Relaxed structures from a DFT study of an adlayer of Me-amd on Rh(111)

They can include metastable forms and reference structures, such as a clean host or a free molecule. Learned potentials proposed many of the starting structures, and made any amorphous part.

A slab (C4H9N2Rh64), relaxed in rev-vdW-DF2 with the first 32 atoms held:
79
Lattice="10.7803 0 0 -5.3901 9.336 0 0 0 25" pbc="T T F"
Rh 0 1.556 6
Rh 2.695 1.556 6
Rh 5.39 1.556 6
Rh 8.085 1.556 6
Rh -1.347 3.89 6
Rh 1.347 3.89 6
Rh 4.043 3.89 6
Rh 6.738 3.89 6
Rh -2.695 6.224 6
Rh 0 6.224 6
Rh 2.695 6.224 6
Rh 5.39 6.224 6
Rh -4.043 8.558 6
Rh -1.348 8.558 6
Rh 1.348 8.558 6
Rh 4.043 8.558 6
Rh 1.347 0.778 8.2
Rh 4.043 0.778 8.2
Rh 6.738 0.778 8.2
Rh 9.433 0.778 8.2
Rh 0 3.112 8.2
Rh 2.695 3.112 8.2
Rh 5.39 3.112 8.2
Rh 8.085 3.112 8.2
Rh -1.347 5.446 8.2
Rh 1.347 5.446 8.2
Rh 4.043 5.446 8.2
Rh 6.738 5.446 8.2
Rh -2.695 7.78 8.2
Rh 0 7.78 8.2
Rh 2.695 7.78 8.2
Rh 5.39 7.78 8.2
Rh -0.002 0.022 10.388
Rh 2.686 0.007 10.36
Rh 5.385 0.003 10.361
Rh 8.082 0.006 10.362
Rh -1.333 2.329 10.39
Rh 1.343 2.336 10.385
Rh 4.032 2.338 10.36
Rh 6.737 2.338 10.361
Rh -2.688 4.664 10.363
Rh 0.012 4.658 10.39
Rh 2.675 4.659 10.388
Rh 5.379 4.673 10.361
Rh -1.351 7 10.362
Rh 1.341 7.002 10.362
Rh 4.035 7.006 10.36
Rh 6.728 7.009 10.361
Rh 2.725 1.538 12.521
Rh 5.387 1.558 12.529
Rh 8.056 1.564 12.526
Rh -1.397 3.918 12.529
Rh 4.055 3.89 12.524
Rh 6.721 3.901 12.528
Rh -2.713 6.233 12.528
Rh -0.021 6.246 12.526
Rh 2.691 6.237 12.521
Rh 5.38 6.23 12.53
Rh -4.037 8.547 12.525
Rh -1.351 8.56 12.529
Rh 1.339 8.563 12.529
Rh 4.029 8.555 12.521
Rh -0.006 1.567 12.64
Rh 1.335 3.89 12.639
N 0.104 1.706 14.661
N 1.273 3.722 14.659
H 9.53 0.115 14.811
H 1.983 5.688 14.814
C 0.785 2.659 15.308
C 10.283 0.623 15.436
C 1.92 4.779 15.435
H 2.952 4.504 15.721
H -5.139 9.2 15.73
H 9.765 0.998 16.333
H 1.343 5.039 16.337
C 1.015 2.528 16.797
H 1.047 1.476 17.096
H 1.965 2.989 17.087
H 0.212 3.019 17.37

A slab (C4H9N2Rh64), relaxed in rev-vdW-DF2 with the first 32 atoms held:
79
Lattice="10.7803 0 0 -5.3901 9.336 0 0 0 25" pbc="T T F"
Rh 0 1.556 6
Rh 2.695 1.556 6
Rh 5.39 1.556 6
Rh 8.085 1.556 6
Rh -1.347 3.89 6
Rh 1.347 3.89 6
Rh 4.043 3.89 6
Rh 6.738 3.89 6
Rh -2.695 6.224 6
Rh 0 6.224 6
Rh 2.695 6.224 6
Rh 5.39 6.224 6
Rh -4.043 8.558 6
Rh -1.348 8.558 6
Rh 1.348 8.558 6
Rh 4.043 8.558 6
Rh 1.347 0.778 8.2
Rh 4.043 0.778 8.2
Rh 6.738 0.778 8.2
Rh 9.433 0.778 8.2
Rh 0 3.112 8.2
Rh 2.695 3.112 8.2
Rh 5.39 3.112 8.2
Rh 8.085 3.112 8.2
Rh -1.347 5.446 8.2
Rh 1.347 5.446 8.2
Rh 4.043 5.446 8.2
Rh 6.738 5.446 8.2
Rh -2.695 7.78 8.2
Rh 0 7.78 8.2
Rh 2.695 7.78 8.2
Rh 5.39 7.78 8.2
Rh 8.072 0.008 10.366
Rh 10.769 0.005 10.355
Rh 1.342 2.335 10.357
Rh 4.041 2.335 10.361
Rh 6.737 2.343 10.368
Rh -1.356 2.368 10.41
Rh -2.697 4.679 10.383
Rh -0.013 4.676 10.36
Rh 2.691 4.672 10.357
Rh 5.392 4.672 10.359
Rh -4.039 7 10.37
Rh -1.359 6.996 10.385
Rh 1.316 6.993 10.406
Rh 4.032 7.01 10.355
Rh -2.698 9.332 10.359
Rh -0.008 9.331 10.367
Rh -0.007 1.545 12.526
Rh 2.7 1.548 12.523
Rh 5.387 1.557 12.533
Rh 8.075 1.562 12.541
Rh 1.397 3.865 12.494
Rh 4.053 3.89 12.523
Rh 6.721 3.879 12.53
Rh 2.703 6.235 12.527
Rh 5.358 6.231 12.513
Rh -4.062 8.586 12.512
Rh -1.348 8.579 12.529
Rh 1.337 8.563 12.541
Rh 4.032 8.565 12.525
Rh -1.319 3.898 12.627
Rh -2.744 6.245 12.604
Rh 0.013 6.195 12.625
N -0.631 5.06 14.395
H 1.05 3.739 14.506
N -2.646 6.189 14.626
H 6.145 6.783 14.857
C 0.456 4.42 15.158
C -1.562 5.709 15.186
C -3.698 6.795 15.436
H 1.158 5.155 15.581
H -3.466 7.85 15.664
H 0.056 3.768 15.952
H 6.911 6.237 16.369
C -1.305 5.873 16.661
H -0.249 6.108 16.843
H -1.907 6.684 17.079
H -1.538 4.948 17.214

A slab (C8H18N4Rh64), relaxed in rev-vdW-DF2 with the first 32 atoms held:
94
Lattice="10.7803 0 0 -5.3901 9.336 0 0 0 25" pbc="T T F"
Rh 0 1.556 6
Rh 2.695 1.556 6
Rh 5.39 1.556 6
Rh 8.085 1.556 6
Rh -1.347 3.89 6
Rh 1.347 3.89 6
Rh 4.043 3.89 6
Rh 6.738 3.89 6
Rh -2.695 6.224 6
Rh 0 6.224 6
Rh 2.695 6.224 6
Rh 5.39 6.224 6
Rh -4.043 8.558 6
Rh -1.348 8.558 6
Rh 1.348 8.558 6
Rh 4.043 8.558 6
Rh 1.347 0.778 8.2
Rh 4.043 0.778 8.2
Rh 6.738 0.778 8.2
Rh 9.433 0.778 8.2
Rh 0 3.112 8.2
Rh 2.695 3.112 8.2
Rh 5.39 3.112 8.2
Rh 8.085 3.112 8.2
Rh -1.347 5.446 8.2
Rh 1.347 5.446 8.2
Rh 4.043 5.446 8.2
Rh 6.738 5.446 8.2
Rh -2.695 7.78 8.2
Rh 0 7.78 8.2
Rh 2.695 7.78 8.2
Rh 5.39 7.78 8.2
Rh -0.002 0.004 10.354
Rh 8.073 0.002 10.355
Rh 1.357 2.347 10.381
Rh 4.048 2.328 10.381
Rh 6.717 2.324 10.385
Rh 9.425 2.341 10.357
Rh -2.697 4.672 10.354
Rh 0.01 4.664 10.384
Rh 2.692 4.666 10.38
Rh 5.378 4.67 10.355
Rh -1.338 7.016 10.381
Rh 1.353 6.996 10.381
Rh 4.022 6.992 10.385
Rh 6.73 7.009 10.357
Rh -2.685 9.332 10.384
Rh -0.004 9.334 10.38
Rh -0.022 1.559 12.515
Rh 2.663 1.567 12.516
Rh 8.093 1.558 12.524
Rh -1.376 3.898 12.526
Rh 4.058 3.896 12.511
Rh 6.739 3.902 12.515
Rh -2.717 6.227 12.515
Rh -0.032 6.235 12.516
Rh 5.398 6.227 12.524
Rh -4.071 8.565 12.526
Rh 1.363 8.564 12.512
Rh 4.044 8.57 12.515
Rh 5.38 1.559 12.639
Rh 1.335 3.904 12.638
Rh 2.685 6.227 12.639
Rh -1.361 8.573 12.638
N 5.254 1.416 14.672
N 1.494 4.009 14.669
N 2.559 6.083 14.672
N -1.201 8.678 14.669
H 0.223 2.356 14.841
H 5.809 3.426 14.838
H -2.472 7.025 14.842
H 3.113 8.092 14.839
C 4.838 0.318 15.313
C 2.143 4.984 15.313
C 0.999 2.869 15.434
C -1.696 7.538 15.434
C 5.83 2.509 15.451
C 3.135 7.175 15.451
H 1.797 2.128 15.636
H -0.897 6.797 15.636
H 6.887 2.318 15.715
H 4.193 6.985 15.714
H 5.254 2.711 16.371
H 0.535 3.177 16.386
H 2.56 7.376 16.372
H -2.16 7.846 16.386
C 5.124 0.166 16.793
C 2.431 4.832 16.793
H 2.591 3.778 17.048
H -0.105 8.448 17.048
H 6.022 0.724 17.078
H 3.331 5.388 17.076
H 4.287 0.534 17.411
H 1.596 5.201 17.412

A slab (C8H18N4Rh64), relaxed in rev-vdW-DF2 with the first 32 atoms held:
94
Lattice="10.7803 0 0 -5.3901 9.336 0 0 0 25" pbc="T T F"
Rh 0 1.556 6
Rh 2.695 1.556 6
Rh 5.39 1.556 6
Rh 8.085 1.556 6
Rh -1.347 3.89 6
Rh 1.347 3.89 6
Rh 4.043 3.89 6
Rh 6.738 3.89 6
Rh -2.695 6.224 6
Rh 0 6.224 6
Rh 2.695 6.224 6
Rh 5.39 6.224 6
Rh -4.043 8.558 6
Rh -1.348 8.558 6
Rh 1.348 8.558 6
Rh 4.043 8.558 6
Rh 1.347 0.778 8.2
Rh 4.043 0.778 8.2
Rh 6.738 0.778 8.2
Rh 9.433 0.778 8.2
Rh 0 3.112 8.2
Rh 2.695 3.112 8.2
Rh 5.39 3.112 8.2
Rh 8.085 3.112 8.2
Rh -1.347 5.446 8.2
Rh 1.347 5.446 8.2
Rh 4.043 5.446 8.2
Rh 6.738 5.446 8.2
Rh -2.695 7.78 8.2
Rh 0 7.78 8.2
Rh 2.695 7.78 8.2
Rh 5.39 7.78 8.2
Rh 0.001 0.003 10.352
Rh 5.387 0.001 10.377
Rh 8.077 0.003 10.35
Rh 1.353 2.337 10.355
Rh 4.054 2.332 10.391
Rh 6.716 2.327 10.384
Rh 9.425 2.34 10.356
Rh 0.017 4.662 10.391
Rh 2.689 4.67 10.378
Rh 5.356 4.653 10.399
Rh 8.079 4.666 10.364
Rh -1.341 7.013 10.382
Rh 1.349 7.003 10.371
Rh 4.035 6.999 10.367
Rh 6.729 6.997 10.356
Rh -2.68 9.33 10.377
Rh 2.652 1.526 12.479
Rh -0.025 1.565 12.518
Rh 8.099 1.563 12.518
Rh -1.354 3.89 12.534
Rh 6.736 3.898 12.527
Rh -2.705 6.22 12.519
Rh -0.019 6.226 12.521
Rh 5.409 6.23 12.523
Rh -4.068 8.556 12.519
Rh 1.361 8.569 12.496
Rh 4.056 8.582 12.507
Rh 5.392 1.551 12.639
Rh 1.345 3.916 12.618
Rh 4.004 3.915 12.636
Rh 2.702 6.275 12.597
Rh -1.351 8.558 12.639
N 2.567 3.878 14.417
H 2.738 1.76 14.542
N 2.691 6.184 14.626
N 5.408 1.338 14.673
N -1.232 8.704 14.679
H 6.179 3.275 14.844
H -2.654 7.179 14.843
H 3.508 8.079 14.914
C 2.464 2.625 15.181
C 2.499 5.018 15.194
C 4.895 0.283 15.318
C 6.13 2.348 15.44
C 2.767 7.416 15.395
H 1.798 7.947 15.374
H 1.437 2.442 15.54
C -1.862 7.639 15.455
H 7.173 2.043 15.652
H -1.146 6.835 15.716
H 3.172 2.608 16.027
H 5.624 2.593 16.391
H 3.086 7.251 16.435
H -2.336 8.02 16.376
C 2.171 4.898 16.662
C 5.154 0.127 16.804
H 1.388 4.144 16.814
H 6.139 0.527 17.071
H 1.806 5.846 17.066
H -0.265 8.408 17.1
H 3.049 4.586 17.252
H 4.401 0.663 17.405

A slab (C8H18N4Rh64), relaxed in rev-vdW-DF2 with the first 32 atoms held:
94
Lattice="10.7803 0 0 -5.3901 9.336 0 0 0 25" pbc="T T F"
Rh 0 1.556 6
Rh 2.695 1.556 6
Rh 5.39 1.556 6
Rh 8.085 1.556 6
Rh -1.347 3.89 6
Rh 1.347 3.89 6
Rh 4.043 3.89 6
Rh 6.738 3.89 6
Rh -2.695 6.224 6
Rh 0 6.224 6
Rh 2.695 6.224 6
Rh 5.39 6.224 6
Rh -4.043 8.558 6
Rh -1.348 8.558 6
Rh 1.348 8.558 6
Rh 4.043 8.558 6
Rh 1.347 0.778 8.2
Rh 4.043 0.778 8.2
Rh 6.738 0.778 8.2
Rh 9.433 0.778 8.2
Rh 0 3.112 8.2
Rh 2.695 3.112 8.2
Rh 5.39 3.112 8.2
Rh 8.085 3.112 8.2
Rh -1.347 5.446 8.2
Rh 1.347 5.446 8.2
Rh 4.043 5.446 8.2
Rh 6.738 5.446 8.2
Rh -2.695 7.78 8.2
Rh 0 7.78 8.2
Rh 2.695 7.78 8.2
Rh 5.39 7.78 8.2
Rh 0 0.018 10.383
Rh 2.684 0.003 10.357
Rh 5.383 0.004 10.353
Rh 8.078 0.009 10.355
Rh -1.338 2.333 10.381
Rh 1.344 2.336 10.382
Rh 4.034 2.342 10.357
Rh 6.739 2.357 10.382
Rh -2.687 4.663 10.379
Rh 0.005 4.66 10.381
Rh 2.679 4.659 10.383
Rh 5.399 4.665 10.386
Rh -4.035 6.995 10.386
Rh -1.367 6.989 10.382
Rh 1.336 7.004 10.355
Rh 4.049 6.998 10.354
Rh 2.72 1.541 12.52
Rh 5.381 1.55 12.515
Rh 8.068 1.548 12.515
Rh -1.359 3.896 12.511
Rh 4.031 3.892 12.52
Rh -0.002 6.243 12.515
Rh 2.682 6.243 12.513
Rh 5.341 6.252 12.528
Rh -4.05 8.567 12.52
Rh -1.347 8.569 12.515
Rh 1.337 8.564 12.526
Rh 4.019 8.56 12.513
Rh -0.004 1.564 12.64
Rh 1.338 3.889 12.64
Rh 6.722 3.905 12.638
Rh -2.716 6.23 12.638
N 0.067 1.726 14.674
N 1.233 3.746 14.674
N 6.863 4.028 14.669
N -2.751 6.047 14.669
H 9.507 0.125 14.823
H 5.497 2.454 14.845
H 1.949 5.707 14.824
H -2.07 8.017 14.845
C 0.739 2.684 15.321
C 7.572 4.965 15.308
C 10.257 0.637 15.447
C 6.29 2.932 15.444
C 1.881 4.801 15.448
C -2.087 7.091 15.443
H 7.038 2.149 15.675
H 2.913 4.528 15.739
H -1.036 6.833 15.674
H -5.16 9.216 15.739
H 9.739 1.003 16.351
H 5.83 3.286 16.383
H 1.305 5.066 16.352
H -2.624 7.313 16.382
C 0.956 2.559 16.815
C 7.882 4.786 16.78
H 7.952 3.722 17.035
H -1.944 5.259 17.036
H 1.005 1.508 17.116
H 1.894 3.039 17.115
H 0.138 3.035 17.383
H 7.103 5.234 17.419

A slab (C8H18N4Rh64), relaxed in rev-vdW-DF2 with the first 32 atoms held:
94
Lattice="10.7803 0 0 -5.3901 9.336 0 0 0 25" pbc="T T F"
Rh 0 1.556 6
Rh 2.695 1.556 6
Rh 5.39 1.556 6
Rh 8.085 1.556 6
Rh -1.347 3.89 6
Rh 1.347 3.89 6
Rh 4.043 3.89 6
Rh 6.738 3.89 6
Rh -2.695 6.224 6
Rh 0 6.224 6
Rh 2.695 6.224 6
Rh 5.39 6.224 6
Rh -4.043 8.558 6
Rh -1.348 8.558 6
Rh 1.348 8.558 6
Rh 4.043 8.558 6
Rh 1.347 0.778 8.2
Rh 4.043 0.778 8.2
Rh 6.738 0.778 8.2
Rh 9.433 0.778 8.2
Rh 0 3.112 8.2
Rh 2.695 3.112 8.2
Rh 5.39 3.112 8.2
Rh 8.085 3.112 8.2
Rh -1.347 5.446 8.2
Rh 1.347 5.446 8.2
Rh 4.043 5.446 8.2
Rh 6.738 5.446 8.2
Rh -2.695 7.78 8.2
Rh 0 7.78 8.2
Rh 2.695 7.78 8.2
Rh 5.39 7.78 8.2
Rh -0.002 0.004 10.354
Rh 8.073 0.002 10.355
Rh 1.358 2.347 10.381
Rh 4.048 2.328 10.382
Rh 6.717 2.324 10.384
Rh 9.425 2.341 10.357
Rh -2.697 4.672 10.354
Rh 0.011 4.664 10.384
Rh 2.692 4.666 10.38
Rh 5.378 4.67 10.355
Rh -1.337 7.016 10.382
Rh 1.353 6.996 10.382
Rh 4.022 6.992 10.385
Rh 6.73 7.008 10.357
Rh -2.685 9.332 10.384
Rh -0.003 9.334 10.38
Rh -0.022 1.559 12.515
Rh 2.663 1.567 12.516
Rh 8.094 1.558 12.523
Rh -1.376 3.897 12.526
Rh 4.059 3.896 12.512
Rh 6.739 3.902 12.515
Rh -2.717 6.227 12.515
Rh -0.032 6.235 12.517
Rh 5.398 6.226 12.524
Rh -4.071 8.565 12.525
Rh 1.363 8.564 12.512
Rh 4.044 8.57 12.515
Rh 5.38 1.558 12.639
Rh 1.335 3.904 12.638
Rh 2.685 6.227 12.639
Rh -1.361 8.572 12.638
N 5.26 1.412 14.672
N 1.498 4.007 14.669
N 2.563 6.081 14.672
N -1.205 8.679 14.669
H 0.231 2.351 14.842
H 5.829 3.418 14.843
H -2.484 7.032 14.838
H 3.114 8.091 14.843
C 4.84 0.315 15.313
C 2.15 4.981 15.312
C 1.007 2.865 15.433
C -1.712 7.544 15.435
C 5.849 2.498 15.451
C 3.141 7.172 15.451
H 1.807 2.125 15.633
H -0.919 6.801 15.648
H 6.907 2.299 15.706
H 4.201 6.983 15.708
H 5.281 2.699 16.377
H 0.545 3.172 16.387
H 2.57 7.369 16.376
H -2.183 7.86 16.381
C 5.128 0.162 16.792
C 2.445 4.823 16.79
H 2.614 3.769 17.038
H 6.043 0.696 17.068
H 3.341 5.385 17.073
H -0.128 8.442 17.052
H 4.306 0.557 17.412
H 1.609 5.182 17.414

A slab (C12H27N6Rh64), relaxed in rev-vdW-DF2 with the first 32 atoms held:
109
Lattice="10.7803 0 0 -5.3901 9.336 0 0 0 25" pbc="T T F"
Rh 0 1.556 6
Rh 2.695 1.556 6
Rh 5.39 1.556 6
Rh 8.085 1.556 6
Rh -1.347 3.89 6
Rh 1.347 3.89 6
Rh 4.043 3.89 6
Rh 6.738 3.89 6
Rh -2.695 6.224 6
Rh 0 6.224 6
Rh 2.695 6.224 6
Rh 5.39 6.224 6
Rh -4.043 8.558 6
Rh -1.348 8.558 6
Rh 1.348 8.558 6
Rh 4.043 8.558 6
Rh 1.347 0.778 8.2
Rh 4.043 0.778 8.2
Rh 6.738 0.778 8.2
Rh 9.433 0.778 8.2
Rh 0 3.112 8.2
Rh 2.695 3.112 8.2
Rh 5.39 3.112 8.2
Rh 8.085 3.112 8.2
Rh -1.347 5.446 8.2
Rh 1.347 5.446 8.2
Rh 4.043 5.446 8.2
Rh 6.738 5.446 8.2
Rh -2.695 7.78 8.2
Rh 0 7.78 8.2
Rh 2.695 7.78 8.2
Rh 5.39 7.78 8.2
Rh 8.081 0.005 10.337
Rh 6.73 6.992 10.348
Rh -0.004 0.014 10.362
Rh 2.703 0.002 10.369
Rh 5.381 0.005 10.374
Rh -1.35 2.339 10.372
Rh 1.334 2.324 10.385
Rh 4.052 2.333 10.392
Rh 6.726 2.33 10.371
Rh -2.681 4.653 10.389
Rh 0.008 4.652 10.412
Rh 2.686 4.665 10.377
Rh 5.362 4.65 10.392
Rh -1.344 7.018 10.384
Rh 1.341 7.002 10.357
Rh 4.031 6.994 10.366
Rh 2.667 1.525 12.48
Rh 8.072 1.546 12.487
Rh 6.718 3.905 12.521
Rh -2.715 6.231 12.504
Rh -0.021 6.244 12.509
Rh 5.402 6.232 12.523
Rh -4.062 8.541 12.499
Rh 1.348 8.566 12.489
Rh 4.038 8.56 12.479
Rh -0.029 1.551 12.638
Rh 5.395 1.552 12.627
Rh -1.345 3.89 12.644
Rh 1.383 3.915 12.597
Rh 4.018 3.935 12.645
Rh 2.681 6.282 12.596
Rh -1.363 8.566 12.672
N 2.666 3.914 14.43
H 2.7 1.791 14.545
N 2.513 6.222 14.623
N 5.55 1.303 14.659
N -0.343 1.564 14.672
H 6.752 3.017 14.739
N -1.129 3.748 14.678
H 2.209 8.287 14.732
N -1.321 8.838 14.723
H -1.109 5.815 14.805
H -4.942 8.97 14.778
H -2.947 7.538 14.919
C 2.696 2.677 15.213
C 2.563 5.047 15.207
C 4.891 0.36 15.339
C -0.821 2.626 15.328
C -0.026 0.372 15.444
C 6.43 2.196 15.402
C -1.397 4.956 15.434
C 2.256 7.419 15.414
C -2.244 8.083 15.566
H 7.345 1.68 15.749
H -2.474 5.074 15.668
H 3.607 2.613 15.826
H 1.805 2.578 15.853
H 1.291 7.349 15.946
H 4.463 9.228 15.869
H 3.063 7.611 16.142
H -1.731 7.343 16.203
H -2.828 8.748 16.226
H 0.674 0.588 16.273
H 5.927 2.653 16.277
H -0.813 5.017 16.371
C 2.495 4.917 16.707
C 5.066 0.281 16.843
C -1.027 2.539 16.828
H 1.562 4.418 17.016
H 6.102 0.504 17.126
H 9.39 1.542 17.108
H 3.328 4.305 17.084
H -1.76 3.275 17.175
H 2.537 5.89 17.203
H -0.575 8.624 17.228
H 4.42 1.011 17.363
H -0.087 2.703 17.384

A slab (C12H27N6Rh64), relaxed in rev-vdW-DF2 with the first 32 atoms held:
109
Lattice="10.7803 0 0 -5.3901 9.336 0 0 0 25" pbc="T T F"
Rh 0 1.556 6
Rh 2.695 1.556 6
Rh 5.39 1.556 6
Rh 8.085 1.556 6
Rh -1.347 3.89 6
Rh 1.347 3.89 6
Rh 4.043 3.89 6
Rh 6.738 3.89 6
Rh -2.695 6.224 6
Rh 0 6.224 6
Rh 2.695 6.224 6
Rh 5.39 6.224 6
Rh -4.043 8.558 6
Rh -1.348 8.558 6
Rh 1.348 8.558 6
Rh 4.043 8.558 6
Rh 1.347 0.778 8.2
Rh 4.043 0.778 8.2
Rh 6.738 0.778 8.2
Rh 9.433 0.778 8.2
Rh 0 3.112 8.2
Rh 2.695 3.112 8.2
Rh 5.39 3.112 8.2
Rh 8.085 3.112 8.2
Rh -1.347 5.446 8.2
Rh 1.347 5.446 8.2
Rh 4.043 5.446 8.2
Rh 6.738 5.446 8.2
Rh -2.695 7.78 8.2
Rh 0 7.78 8.2
Rh 2.695 7.78 8.2
Rh 5.39 7.78 8.2
Rh 8.081 0.005 10.337
Rh 6.73 6.992 10.348
Rh -0.004 0.014 10.362
Rh 2.703 0.002 10.369
Rh 5.381 0.005 10.374
Rh -1.35 2.339 10.372
Rh 1.334 2.324 10.385
Rh 4.052 2.333 10.392
Rh 6.727 2.33 10.371
Rh -2.681 4.653 10.389
Rh 0.008 4.652 10.412
Rh 2.686 4.665 10.377
Rh 5.363 4.65 10.392
Rh -1.343 7.018 10.384
Rh 1.341 7.002 10.357
Rh 4.031 6.994 10.366
Rh 2.667 1.524 12.48
Rh 8.073 1.546 12.487
Rh 6.718 3.905 12.521
Rh -2.715 6.231 12.504
Rh -0.021 6.245 12.509
Rh 5.402 6.232 12.523
Rh -4.062 8.541 12.499
Rh 1.349 8.566 12.489
Rh 4.038 8.56 12.479
Rh -0.029 1.552 12.638
Rh 5.395 1.552 12.627
Rh -1.345 3.89 12.643
Rh 1.383 3.915 12.597
Rh 4.019 3.934 12.645
Rh 2.681 6.282 12.596
Rh -1.363 8.566 12.672
N 2.668 3.913 14.43
H 2.708 1.79 14.544
N 2.515 6.22 14.623
N 5.556 1.298 14.658
N -0.346 1.567 14.672
H 6.78 2.996 14.734
N -1.13 3.752 14.678
H 2.22 8.287 14.733
N -1.322 8.838 14.723
H -1.124 5.819 14.8
H -4.954 8.97 14.779
H -2.954 7.546 14.919
C 2.7 2.675 15.212
C 2.566 5.045 15.207
C 4.893 0.358 15.338
C -0.821 2.63 15.328
C -0.03 0.375 15.445
C 6.441 2.186 15.402
C -1.399 4.96 15.434
C 2.261 7.418 15.414
C -2.249 8.088 15.565
H -2.474 5.07 15.68
H 7.345 1.662 15.763
H 3.611 2.614 15.827
H 1.808 2.573 15.851
H 1.296 7.352 15.945
H 4.459 9.237 15.877
H 3.069 7.607 16.144
H -1.739 7.346 16.203
H -2.83 8.756 16.226
H 0.676 0.59 16.27
H 5.935 2.658 16.267
H -0.805 5.027 16.364
C 2.498 4.914 16.707
C 5.065 0.28 16.842
C -1.024 2.545 16.829
H 1.572 4.403 17.015
H 6.1 0.507 17.129
H 9.387 1.55 17.11
H 3.338 4.312 17.084
H -1.751 3.285 17.179
H 2.527 5.887 17.203
H -0.572 8.62 17.227
H 4.414 1.006 17.361
H -0.082 2.701 17.382

A slab (C12H27N6Rh64), relaxed in rev-vdW-DF2 with the first 32 atoms held:
109
Lattice="10.7803 0 0 -5.3901 9.336 0 0 0 25" pbc="T T F"
Rh 0 1.556 6
Rh 2.695 1.556 6
Rh 5.39 1.556 6
Rh 8.085 1.556 6
Rh -1.347 3.89 6
Rh 1.347 3.89 6
Rh 4.043 3.89 6
Rh 6.738 3.89 6
Rh -2.695 6.224 6
Rh 0 6.224 6
Rh 2.695 6.224 6
Rh 5.39 6.224 6
Rh -4.043 8.558 6
Rh -1.348 8.558 6
Rh 1.348 8.558 6
Rh 4.043 8.558 6
Rh 1.347 0.778 8.2
Rh 4.043 0.778 8.2
Rh 6.738 0.778 8.2
Rh 9.433 0.778 8.2
Rh 0 3.112 8.2
Rh 2.695 3.112 8.2
Rh 5.39 3.112 8.2
Rh 8.085 3.112 8.2
Rh -1.347 5.446 8.2
Rh 1.347 5.446 8.2
Rh 4.043 5.446 8.2
Rh 6.738 5.446 8.2
Rh -2.695 7.78 8.2
Rh 0 7.78 8.2
Rh 2.695 7.78 8.2
Rh 5.39 7.78 8.2
Rh 5.377 0.001 10.342
Rh 0.001 0.022 10.377
Rh 8.087 0.016 10.359
Rh 1.325 2.339 10.377
Rh 6.754 2.332 10.378
Rh -1.348 2.362 10.421
Rh 4.041 2.354 10.373
Rh -2.698 4.673 10.36
Rh -0.004 4.672 10.374
Rh 2.704 4.652 10.375
Rh 5.387 4.667 10.377
Rh -1.351 6.995 10.384
Rh 1.345 6.992 10.353
Rh 4.056 7.007 10.359
Rh 6.745 6.984 10.424
Rh -2.701 9.335 10.35
Rh 5.371 1.543 12.501
Rh 2.688 1.559 12.502
Rh 1.348 3.891 12.51
Rh 6.706 3.867 12.484
Rh 2.679 6.246 12.486
Rh -4.029 8.565 12.518
Rh -1.366 8.583 12.522
Rh 1.32 8.566 12.476
Rh 4.019 8.552 12.486
Rh 8.071 1.525 12.643
Rh -0.019 1.562 12.636
Rh -1.392 3.931 12.604
Rh -2.701 6.215 12.634
Rh 0.033 6.242 12.6
Rh 5.357 6.252 12.632
Rh 4.039 3.908 12.671
N -2.029 5.069 14.434
H 6.915 3.997 14.543
N 0.028 6.12 14.628
N 8.269 1.257 14.678
N -0.215 1.614 14.676
N 4.242 4.08 14.719
N 4.991 6.285 14.656
H 1.961 6.903 14.746
H 5.763 8.229 14.728
H 6.305 0.543 14.781
H 1.852 1.742 14.761
H 4.112 2.003 14.919
C 7.658 4.481 15.211
C -1.024 5.593 15.212
C 9.418 1.456 15.334
C 4.535 5.229 15.336
C 0.995 1.852 15.44
C 1.163 6.562 15.428
C 5.263 7.511 15.397
C 7.095 0.899 15.462
C 4.106 2.896 15.561
H 1.029 2.883 15.848
H 7.113 5.248 15.783
H 4.334 7.993 15.759
H 8.019 3.692 15.891
H 6.688 1.764 16.018
H 1.566 5.738 16.044
H 3.169 2.893 16.142
H 0.898 7.412 16.081
H 7.308 0.091 16.186
H 1.132 1.13 16.267
H 4.943 2.81 16.276
H 5.933 7.337 16.261
C -1.153 5.563 16.715
C 4.362 5.335 16.838
C 9.428 1.487 16.851
H -2.101 6.028 17.027
H -1.162 4.53 17.097
H 4.007 6.334 17.12
H -0.622 2.215 17.222
H 3.641 4.601 17.213
H -0.336 6.1 17.204
H 9.711 0.504 17.266
H 8.446 1.748 17.26
H 5.316 5.165 17.368
